Relaxed point defects in Zr4SiC3 (P63/mmc)

Each is one defect in a periodic cell, named by the atoms that it adds and removes. Nearby atoms may have rearranged, and its site needn't be the most stable one. Unless it was free, the lattice is the bulk crystal's, which may come from another functional.

One interstitial F atom (C42FSi14Zr56), relaxed in LDA with the lattice free:
113
Lattice="6.6007 5.7164 0 1.6502 -8.5746 0 0 0 -23.9774" pbc="T T T"
C 3.303 -5.72 -23.958
C 1.655 -2.863 -23.962
C 4.956 -2.859 -23.958
C 0.004 -0.002 -23.962
C 3.307 -0.003 -23.962
C 6.605 -0.003 -23.966
C 4.957 2.853 -23.958
Zr 1.653 -6.674 -22.667
Zr 3.307 -3.812 -22.659
Zr 6.606 -3.817 -22.659
Zr 1.655 -0.956 -22.662
Zr 4.955 -0.954 -22.667
Zr 3.303 1.902 -22.659
Zr 6.608 1.901 -22.667
C 1.653 -4.768 -21.24
C 4.955 -4.767 -21.24
C 3.305 -1.911 -21.242
C 6.605 -1.907 -21.24
C 4.957 0.948 -21.24
C 1.657 0.951 -21.242
C 6.603 3.808 -21.242
Zr 3.305 -5.721 -20.058
Zr 1.656 -2.86 -20.06
Zr 4.955 -2.861 -20.058
Zr 0.005 -0.005 -20.06
Zr 3.303 -0.003 -20.06
Zr 6.605 -0.003 -20.06
Zr 4.956 2.855 -20.058
Si 1.657 -6.681 -17.989
Si 3.297 -3.813 -17.989
Si 6.611 -3.808 -17.989
Si 1.655 -0.956 -17.989
Si 4.947 -0.954 -17.989
Si 3.308 1.894 -17.989
Si 6.612 1.908 -17.989
Zr 3.305 -5.721 -15.921
Zr 1.656 -2.86 -15.919
Zr 4.955 -2.861 -15.921
Zr 0.005 -0.005 -15.919
Zr 3.303 -0.003 -15.919
Zr 6.605 -0.003 -15.919
Zr 4.956 2.855 -15.921
C 1.653 -4.768 -14.739
C 4.955 -4.767 -14.739
C 3.305 -1.911 -14.736
C 6.605 -1.907 -14.739
C 4.957 0.948 -14.739
C 1.657 0.951 -14.736
C 6.603 3.808 -14.736
Zr 1.653 -6.674 -13.312
Zr 3.307 -3.812 -13.319
Zr 6.606 -3.817 -13.319
Zr 1.655 -0.956 -13.317
Zr 4.955 -0.954 -13.312
Zr 3.303 1.902 -13.319
Zr 6.608 1.901 -13.312
C 3.303 -5.72 -12.021
C 1.655 -2.863 -12.017
C 4.956 -2.859 -12.021
C 0.003 -0.002 -12.017
C 3.307 -0.003 -12.017
C 6.605 -0.003 -12.013
C 4.957 2.853 -12.021
Zr 1.658 -4.77 -10.709
Zr 4.955 -4.767 -10.722
Zr 3.301 -1.915 -10.722
Zr 6.602 -1.91 -10.709
Zr 1.662 0.948 -10.722
Zr 4.956 0.953 -10.709
Zr 6.603 3.814 -10.722
C 1.634 -6.652 -9.257
C 3.309 -3.825 -9.326
C 6.594 -3.812 -9.326
C 1.655 -0.956 -9.331
C 4.984 -0.948 -9.257
C 3.313 1.911 -9.326
C 6.598 1.874 -9.257
Zr 3.347 -5.748 -8.108
Zr 4.91 -2.884 -8.108
Zr 1.656 -2.846 -8.134
Zr 0.018 -0.013 -8.134
Zr 3.291 -0.01 -8.134
Zr 6.605 -0.003 -8.082
Zr 4.959 2.905 -8.108
Si 4.955 -4.767 -6.001
Si 2.52 -4.272 -6.001
Si 6.602 -2.906 -6.001
Si 3.205 -1.831 -6.001
F 6.605 -0.003 -6.001
Si 1.638 0.823 -6.001
Si 4.094 1.451 -6.001
Si 6.723 3.856 -6.001
Zr 3.347 -5.748 -3.893
Zr 4.91 -2.884 -3.893
Zr 1.656 -2.846 -3.867
Zr 0.018 -0.013 -3.867
Zr 3.291 -0.01 -3.867
Zr 6.605 -0.003 -3.92
Zr 4.959 2.905 -3.893
C 1.634 -6.652 -2.745
C 3.309 -3.825 -2.675
C 6.594 -3.812 -2.675
C 1.655 -0.956 -2.671
C 4.984 -0.948 -2.745
C 3.313 1.911 -2.675
C 6.598 1.874 -2.745
Zr 1.658 -4.77 -1.292
Zr 4.955 -4.767 -1.279
Zr 3.301 -1.915 -1.279
Zr 6.602 -1.91 -1.292
Zr 1.662 0.948 -1.279
Zr 4.956 0.953 -1.292
Zr 6.603 3.814 -1.279
